Relaxed surfaces of ZnPd2 (I4/mmm)

Miller indices refer to the conventional cell with roughly a = 2.9 Å, c = 10.0 Å. A slab's termination, or an adsorbate's site, needn't be the most stable one. Unless it was free, the lattice is the bulk crystal's, which may come from another functional.

A (103) slab (14 Pd and 7 Zn atoms), relaxed in LDA:
21
Lattice="2.8327 0 0 -1.4163 6.6072 0 0 0 27.4302" pbc="T T F"
Zn 1.416 3.029 7.139
Pd 0 5.139 7.227
Pd 0 0.892 7.295
Pd 0 3.253 9.28
Zn 1.416 1.133 9.365
Pd 1.416 5.622 9.487
Pd 0 1.443 11.464
Pd 1.416 3.799 11.609
Zn 0 5.929 11.572
Zn 0 4.106 13.715
Pd 1.416 6.233 13.662
Pd 1.416 1.979 13.769
Pd 1.416 4.413 15.822
Zn 0 2.283 15.858
Pd 1.416 0.161 15.967
Pd 1.416 2.59 17.943
Zn 0 0.471 18.065
Pd 0 4.959 18.151
Pd 1.416 0.713 20.135
Pd 0 3.073 20.204
Zn 1.416 5.183 20.291

A (110) slab (16 Pd and 8 Zn atoms), relaxed in LDA:
24
Lattice="4.006 0 0 -2.003 5.0597 0 0 0 28.301" pbc="T T F"
Zn 0 0 7.053
Pd 2.003 1.559 7.208
Pd 0 3.501 7.208
Pd 0 1.577 9.133
Pd 2.003 3.483 9.133
Zn 2.003 0 9.152
Zn 0 0 11.145
Pd 2.003 1.584 11.145
Pd 0 3.475 11.145
Zn 2.003 0 13.141
Pd 0 1.58 13.151
Pd 2.003 3.479 13.151
Zn 0 0 15.16
Pd 2.003 1.58 15.15
Pd 0 3.479 15.15
Zn 2.003 0 17.156
Pd 0 1.584 17.156
Pd 2.003 3.475 17.156
Zn 0 0 19.149
Pd 2.003 1.577 19.168
Pd 0 3.483 19.168
Pd 0 1.559 21.093
Pd 2.003 3.501 21.093
Zn 2.003 0 21.248

A (001) slab (6 Pd and 3 Zn atoms), relaxed in LDA:
9
Lattice="2.8327 0 0 0 2.8327 0 0 0 27.5628" pbc="T T F"
Pd 0 0 7.178
Zn 1.416 1.416 8.716
Pd 0 0 10.319
Pd 1.416 1.416 12.202
Zn 0 0 13.781
Pd 1.416 1.416 15.361
Pd 0 0 17.244
Zn 1.416 1.416 18.847
Pd 0 0 20.385

A (105) slab (18 Pd and 9 Zn atoms), relaxed in LDA:
27
Lattice="2.8327 0 0 -1.4163 8.7035 0 0 0 28.3812" pbc="T T F"
Pd 0.001 2.152 7.306
Zn 1.417 4.209 7.557
Pd 0.001 6.183 8.136
Pd 1.417 8.415 8.706
Zn 1.417 1.76 9.319
Pd 0.001 3.86 9.699
Pd 1.417 6.124 10.447
Zn 0.001 8.204 10.84
Pd 0.001 1.569 11.408
Pd 1.417 3.822 12.079
Zn 0 5.899 12.534
Pd 1.417 7.968 12.991
Pd 1.416 1.504 13.755
Zn 0 3.578 14.191
Pd 1.416 5.652 14.626
Pd -0.001 7.891 15.39
Zn 0 1.256 15.847
Pd 1.416 3.334 16.302
Pd -0.001 5.587 16.973
Zn 1.416 7.656 17.541
Pd 1.416 1.032 17.935
Pd -0.001 3.296 18.682
Zn 1.415 5.396 19.062
Pd -0.001 7.445 19.675
Pd -0.001 0.973 20.245
Zn 1.415 2.947 20.824
Pd -0.001 5.004 21.075
